Relaxed point defects in BiInTe3 (P21/m)

Each is one defect in a periodic cell, named by the atoms that it adds and removes. Nearby atoms may have rearranged, and its site needn't be the most stable one. Unless it was free, the lattice is the bulk crystal's, which may come from another functional.

One interstitial Co atom (Bi10CoIn10Te30, charge +3, atomic moments summing to 1.8 μB), loosely relaxed in r2SCAN+rVV10:
51
Lattice="-8.1333 8.5592 -0.211 -0.2122 4.2796 11.2129 8.1333 12.8389 0.211" pbc="T T T"
Te -2.09 5.387 0.118
Te -2.275 9.609 0.074
Te -2.247 13.837 0.097
Te -2.143 18.063 0.282
In -3.703 7.467 1.231
In -3.805 11.727 1.171
In -3.737 15.92 1.276
In 4.701 15.968 1.333
In 4.656 11.796 1.436
Te -0.158 7.545 3.581
Te -0.119 11.991 3.635
Te -0.187 2.913 3.713
Te -0.334 20.549 3.754
Te -4.244 7.231 3.896
Te -4.217 11.733 3.881
Te -0.049 16.241 3.871
Te -4.157 16.112 3.969
Te 4.129 12.195 4.129
Te 4.215 15.721 4.054
Co 6.069 13.952 4.232
Bi -6.316 9.56 4.843
Bi 1.489 9.683 4.877
Bi 1.809 5.479 4.987
Bi 1.523 14.014 5.157
Bi 1.394 18.396 5.433
Bi -1.817 7.456 6.147
Bi -1.797 11.802 6.252
Bi -1.892 16.115 6.424
Bi -1.802 20.431 6.575
Bi 6.547 15.951 6.685
Te -4.178 13.897 7.027
Te -4.04 9.598 7.088
Te 3.891 9.708 7.178
Te 3.928 18.015 7.164
Te -0.032 9.61 7.444
Te 4.017 13.919 7.412
Te 0.021 5.442 7.561
Te -0.161 13.91 7.715
Te 0.127 22.449 7.788
Te -0.212 18.196 7.963
In -4.734 9.61 9.725
In -4.917 13.868 9.666
In 3.288 9.637 9.842
In 3.352 18.112 9.846
In 3.374 13.873 10.066
Te -6.317 11.702 10.807
Te 1.758 7.492 10.934
Te 1.807 11.741 11.067
Te 1.995 20.277 11.088
Te 1.943 16.044 11.189
Te 5.889 18.111 11.314

One interstitial Co atom (Bi10CoIn10Te30, charge +1, atomic moments summing to 1.9 μB), loosely relaxed in r2SCAN+rVV10:
51
Lattice="-8.1333 8.5592 -0.211 -0.2122 4.2796 11.2129 8.1333 12.8389 0.211" pbc="T T T"
Te -2.118 5.363 0.135
Te -2.178 9.612 0.061
Te -2.191 13.873 0.124
Te 6.025 13.882 0.181
Te 5.965 9.579 0.412
In -3.642 7.497 1.247
In -3.687 11.719 1.214
In -3.678 15.986 1.286
In 4.587 16.002 1.418
In 4.577 11.811 1.461
Te -0.135 7.512 3.612
Te -0.109 11.874 3.602
Te -0.162 2.976 3.708
Te -0.124 16.124 3.713
Te -0.219 20.478 3.757
Te -4.198 7.41 3.906
Te -4.184 11.743 3.889
Te -4.201 16.079 3.951
Te 4.064 11.968 4.144
Te 4.128 15.931 4.103
Co 5.973 13.92 4.231
Bi -6.365 9.595 4.851
Bi 1.569 9.657 4.917
Bi 1.67 5.376 4.953
Bi 1.623 13.977 4.965
Bi 1.518 18.257 5.156
Bi -1.811 7.457 6.2
Bi -1.777 11.791 6.216
Bi -1.849 16.067 6.311
Bi -1.795 20.429 6.442
Bi 6.389 15.916 6.58
Te -4.167 13.87 6.996
Te -4.058 9.61 7.105
Te 3.954 9.651 7.238
Te 3.95 18.12 7.228
Te 3.958 13.885 7.361
Te -0.005 5.384 7.542
Te -0.031 9.623 7.484
Te -0.075 13.908 7.583
Te -0.087 18.177 7.716
Te 0.04 22.467 7.754
In -4.81 13.895 9.642
In -4.752 9.628 9.729
In 3.335 9.639 9.88
In 3.304 18.19 9.868
In 3.33 13.903 10.009
Te -6.259 11.766 10.822
Te 1.851 7.482 10.985
Te 1.837 11.746 11.079
Te 1.895 16.072 11.139
Te 1.91 20.338 11.093

One interstitial Co atom (Bi10CoIn10Te30, charge -1), relaxed in r2SCAN+rVV10:
51
Lattice="-8.1333 8.5592 -0.211 -0.2122 4.2796 11.2129 8.1333 12.8389 0.211" pbc="T T T"
Te -2.165 13.912 0.015
Te -2.379 5.341 0.122
Te -2.18 9.605 0.057
Te 5.938 9.675 0.263
Te 5.871 13.96 0.329
In -3.599 11.769 1.2
In -3.615 16.067 1.193
In -3.706 7.555 1.259
In 4.454 11.776 1.465
In 4.371 16.033 1.556
Te -0.142 11.748 3.56
Te -0.206 16.086 3.58
Te -0.156 2.984 3.737
Te -0.192 7.405 3.653
Te -0.155 20.52 3.713
Te -4.233 15.998 3.822
Te -4.103 7.375 3.946
Te -4.083 11.904 3.877
Te 3.956 11.799 4.127
Te 3.926 16.096 4.217
Bi 1.67 13.949 4.824
Bi 1.689 9.6 4.856
Bi 1.471 5.259 4.959
Bi -5.827 9.638 5.038
Bi 1.48 18.236 4.959
Co -0.123 22.447 5.403
Bi -1.675 11.791 6.191
Bi -1.886 16.048 6.171
Bi -1.743 7.396 6.305
Bi -1.677 20.465 6.376
Bi 6.409 15.818 6.617
Te -4.176 13.816 6.987
Te 3.938 9.555 7.163
Te 3.913 13.831 7.182
Te -3.925 9.632 7.348
Te 3.886 18.239 7.259
Te 0.021 9.632 7.483
Te -0.042 13.945 7.473
Te 0.002 5.351 7.629
Te -0.072 18.058 7.556
Te -0.067 22.435 7.974
In -4.817 13.941 9.608
In 3.332 9.636 9.795
In -5.14 9.652 9.781
In 3.323 13.958 9.822
In 3.257 18.266 9.876
Te -6.374 11.925 10.909
Te 1.893 7.523 11.04
Te 1.892 11.786 10.976
Te 1.845 16.063 11.018
Te 1.701 20.295 11.164

One interstitial Co atom (Bi10CoIn10Te30, atomic moments summing to 1 μB), loosely relaxed in r2SCAN+rVV10:
51
Lattice="-8.1333 8.5592 -0.211 -0.2122 4.2796 11.2129 8.1333 12.8389 0.211" pbc="T T T"
Te -2.196 9.599 0.044
Te -2.17 13.918 0.029
Te -2.396 5.35 0.122
Te 5.936 9.662 0.304
Te 5.861 13.958 0.333
In -3.734 7.561 1.241
In -3.619 11.763 1.168
In -3.639 16.055 1.211
In 4.447 11.779 1.471
In 4.366 16.034 1.546
Te -0.138 11.758 3.573
Te -0.208 16.105 3.599
Te -0.193 7.374 3.656
Te -0.162 20.499 3.735
Te -0.157 3.008 3.757
Te -4.096 7.352 3.942
Te -4.053 11.942 3.864
Te -4.231 15.986 3.851
Te 3.928 11.798 4.133
Te 3.904 16.113 4.21
Bi 1.68 9.587 4.849
Bi 1.651 13.958 4.852
Bi 1.521 5.268 4.979
Bi -5.688 9.653 4.996
Bi 1.498 18.226 4.989
Co -0.018 22.447 5.413
Bi -1.647 11.788 6.213
Bi -1.885 16.055 6.186
Bi -1.721 7.383 6.304
Bi -1.773 20.415 6.285
Bi 6.338 15.863 6.526
Te -4.163 13.816 6.984
Te 3.941 9.574 7.161
Te 3.916 13.84 7.218
Te 3.903 18.202 7.263
Te -3.882 9.629 7.364
Te 0.039 9.609 7.484
Te -0.035 13.958 7.493
Te -0.03 5.295 7.619
Te -0.112 18.123 7.564
Te -0.027 22.435 7.897
In -4.833 13.941 9.6
In -5.153 9.651 9.777
In 3.339 9.653 9.801
In 3.327 13.958 9.862
In 3.25 18.255 9.88
Te -6.396 11.926 10.894
Te 1.879 7.534 11.015
Te 1.88 11.783 10.984
Te 1.835 16.065 11.034
Te 1.697 20.289 11.158

One interstitial Co atom (Bi10CoIn10Te30, charge +2, atomic moments summing to 1.1 μB), loosely relaxed in r2SCAN+rVV10:
51
Lattice="-8.1333 8.5592 -0.211 -0.2122 4.2796 11.2129 8.1333 12.8389 0.211" pbc="T T T"
Te -2.247 9.608 0.033
Te -2.088 5.372 0.109
Te -2.251 13.841 0.096
Te -2.148 18.07 0.244
In -3.658 7.475 1.229
In -3.764 11.709 1.185
In -3.733 15.937 1.271
In 4.639 11.788 1.441
In 4.665 15.991 1.403
Te -0.147 7.533 3.608
Te -0.078 11.935 3.627
Te -0.202 2.871 3.69
Te -0.257 20.511 3.703
Te -0.085 16.2 3.804
Te -4.223 7.294 3.891
Te -4.205 11.732 3.881
Te -4.179 16.079 3.96
Te 4.101 12.07 4.122
Te 4.256 15.846 4.109
Co 6.025 13.881 4.181
Bi -6.343 9.553 4.829
Bi 1.53 9.661 4.897
Bi 1.786 5.437 4.971
Bi 1.632 14.021 5.026
Bi 1.43 18.347 5.313
Bi -1.847 7.463 6.158
Bi -1.759 11.811 6.228
Bi -1.873 16.098 6.371
Bi -1.831 20.463 6.476
Bi 6.479 15.981 6.628
Te -4.16 13.883 7
Te -4.044 9.629 7.08
Te 3.915 9.686 7.188
Te 3.918 18.083 7.213
Te -0.044 9.607 7.444
Te 4.007 13.936 7.363
Te 0.002 5.437 7.535
Te -0.099 13.933 7.617
Te 0.074 22.465 7.723
Te -0.186 18.216 7.834
In -4.896 13.878 9.636
In -4.726 9.603 9.716
In 3.288 9.623 9.831
In 3.32 18.164 9.872
In 3.374 13.884 10.02
Te -6.279 11.717 10.805
Te 1.785 7.486 10.956
Te 1.82 11.743 11.047
Te 1.961 20.318 11.119
Te 1.935 16.043 11.161
Te 5.851 18.14 11.355
